Relaxed surfaces of HfTa3Si2 (Fmm2)

Miller indices refer to the conventional cell with roughly a = 5.1 Å, b = 8.9 Å, c = 8.8 Å. A slab's termination, or an adsorbate's site, needn't be the most stable one. Unless it was free, the lattice is the bulk crystal's, which may come from another functional.

A (111) slab (4 Hf, 8 Si and 12 Ta atoms), relaxed in r2SCAN with the first 10 atoms held:
24
Lattice="5.0667 0 0 -1.2765 4.9579 0 0 0 29.4893" pbc="T T F"
Si 2.617 4.69 11.768
Ta 1.355 0.439 12.121
Ta 1.355 3.005 13.391
Si 3.894 3.714 13.739
Hf 3.83 1.055 14.104
Ta 1.367 0.42 15.385
Si 0.103 2.738 15.71
Ta 2.631 3.445 16.064
Ta 3.908 1.053 17.334
Si 1.38 1.762 17.682
Si 1.308 1.696 7.592
Ta 1.18 4.282 7.709
Ta 3.849 2.431 8.313
Ta -1.161 4.933 9.381
Si 2.64 0.685 9.826
Hf 1.278 2.956 10.158
Ta 3.889 2.386 11.429
Hf 0.032 4.062 18.049
Ta 2.629 3.432 19.341
Si 2.684 0.791 19.647
Ta 0.134 1.495 20.035
Ta 0.084 4.051 21.102
Si 2.662 4.784 21.74
Hf 2.483 2.142 21.917

A (110) slab (5 Hf, 10 Si and 15 Ta atoms), relaxed in r2SCAN:
30
Lattice="5.1196 0 0 0 8.7645 0 0 0 25.251" pbc="T T F"
Ta 1.332 5.772 7.926
Si 5.085 3.548 8.039
Si 0.007 7.962 8.057
Hf 2.544 8.755 8.216
Ta 2.492 2.853 8.416
Ta 3.869 5.77 8.953
Ta 0.091 1.395 9.561
Si 3.909 3.559 10.441
Hf 1.329 4.362 10.429
Ta 1.329 7.236 10.383
Si 3.901 7.98 10.396
Ta 2.53 1.383 11.085
Ta 3.948 5.775 11.915
Hf 0.066 0.005 12.626
Ta 0.066 2.825 12.626
Si 2.626 3.555 12.626
Si 2.626 7.964 12.626
Ta 1.304 5.775 13.336
Ta 2.722 1.383 14.166
Si 1.343 3.559 14.81
Hf 3.924 4.362 14.822
Ta 3.923 7.236 14.868
Si 1.351 7.98 14.855
Ta 0.041 1.395 15.691
Ta 1.383 5.77 16.298
Ta 2.76 2.853 16.835
Hf 2.708 8.755 17.035
Si 0.167 3.548 17.212
Si 0.125 7.962 17.194
Ta 3.92 5.772 17.325

A (101) slab (5 Hf, 10 Si and 15 Ta atoms), relaxed in r2SCAN with the first 8 atoms held:
30
Lattice="5.0667 0 0 0 8.8866 0 0 0 25.2278" pbc="T T F"
Ta 3.881 4.443 11.129
Hf 2.553 0 11.899
Si 3.894 2.222 12.592
Ta 1.355 3.012 12.595
Ta 1.355 5.875 12.595
Si 3.894 6.665 12.592
Ta 0.09 0 13.329
Hf 3.83 4.443 14.099
Hf 5.048 0 7.664
Si 1.408 2.21 8.025
Si 1.408 6.676 8.025
Ta 3.977 3.011 8.404
Ta 3.977 5.876 8.404
Ta 2.577 0 8.987
Hf 1.31 4.443 9.527
Ta 0.064 1.457 10.381
Si 2.578 2.226 10.412
Si 2.578 6.66 10.412
Ta 0.064 7.429 10.381
Ta 2.648 1.464 14.833
Si 0.145 2.225 14.788
Si 0.145 6.662 14.788
Ta 2.648 7.422 14.833
Ta 1.37 4.443 15.708
Hf 0.075 0 16.353
Ta 3.797 3.021 16.808
Ta 3.797 5.866 16.808
Si 1.322 2.278 17.204
Si 1.322 6.608 17.204
Ta 2.608 0 17.288

A (131) slab (5 Hf, 10 Si and 15 Ta atoms), relaxed in r2SCAN with the first 10 atoms held:
30
Lattice="5.0667 0 0 1.2372 7.9553 0 0 0 26.0569" pbc="T T F"
Ta 2.604 3.778 10.983
Si 5.131 7.455 11.186
Si 1.341 5.63 12.414
Hf 2.553 1.314 12.642
Ta 5.145 3.362 12.989
Ta 3.868 6.069 13.071
Ta 0.09 0.129 13.44
Si 2.617 3.806 13.643
Si 3.894 1.981 14.871
Hf 1.277 5.621 15.099
Si 5.081 5.036 7.443
Hf 1.317 0.62 7.749
Ta 3.882 2.713 8.249
Ta 2.634 5.445 8.312
Si 1.343 3.174 8.515
Ta 5.114 7.399 8.575
Si 2.599 1.331 9.964
Hf 5.083 4.927 10.184
Ta 2.598 7.016 10.514
Ta 5.156 1.814 10.595
Ta 1.337 2.414 15.547
Ta 3.814 7.598 15.472
Ta 3.872 4.477 15.915
Si 0.06 0.149 16.044
Hf 3.875 2.005 17.597
Si 2.603 6.233 17.589
Ta 1.286 3.978 17.78
Ta 5.114 6.746 17.828
Ta 1.394 0.811 18.088
Si 3.91 4.467 18.635

A (113) slab (5 Hf, 10 Si and 15 Ta atoms), relaxed in r2SCAN with the first 10 atoms held:
30
Lattice="5.1196 0 0 -1.3296 7.9404 0 0 0 25.9632" pbc="T T F"
Ta 2.506 6.849 10.943
Si 1.296 2.548 11.154
Si 0.033 0.708 12.373
Ta 2.614 4.354 12.595
Hf 2.593 1.156 13.049
Ta 0 6.408 12.988
Ta -0.021 3.168 13.379
Si 2.56 6.807 13.591
Si 1.296 4.967 14.809
Ta 0.087 0.673 15.031
Si 1.34 0.141 7.426
Ta 3.928 3.707 7.982
Hf 3.831 0.625 8.121
Ta 1.249 5.795 8.248
Si 3.82 6.258 8.493
Ta 1.286 2.536 8.556
Si 2.522 4.405 9.983
Ta 1.354 0.049 10.147
Ta 3.848 2.149 10.508
Hf -0.055 4.872 10.61
Ta 2.657 2.678 15.48
Hf 3.878 5.409 15.473
Ta 1.255 7.485 15.84
Si 0.083 3.095 16.009
Si 3.907 1.253 17.438
Ta 1.293 4.99 17.423
Ta 3.912 6.933 17.779
Hf 1.349 1.796 17.978
Ta 3.766 3.863 17.981
Si 1.281 7.309 18.541

A (100) slab (5 Hf, 10 Si and 15 Ta atoms), relaxed in r2SCAN:
30
Lattice="6.2407 0 0 -0.0863 6.2401 0 0 0 27.7159" pbc="T T F"
Si 3.975 1.016 7.641
Hf 6.133 6.203 8.679
Ta 1.97 2.02 8.923
Ta 5.078 3.089 8.854
Ta 3.122 5.071 8.919
Si 4.122 0.987 10.042
Si 0.926 4.125 9.999
Ta 6.201 2.008 11.312
Hf 3.076 3.111 11.328
Ta 5.08 5.152 11.288
Ta 1.926 6.229 11.284
Si 4.095 0.975 12.595
Si 0.921 4.116 12.573
Hf 0.014 0.011 13.858
Ta 1.988 2.032 13.858
Ta 5.065 3.105 13.858
Ta 3.028 5.105 13.858
Si 4.095 0.975 15.121
Si 0.921 4.116 15.143
Ta 6.201 2.008 16.403
Hf 3.076 3.111 16.388
Ta 5.08 5.152 16.428
Ta 1.926 6.229 16.432
Si 4.122 0.987 17.674
Si 0.926 4.125 17.717
Ta 1.97 2.02 18.793
Ta 3.122 5.071 18.797
Ta 5.078 3.089 18.862
Hf 6.133 6.203 19.037
Si 3.975 1.016 20.075
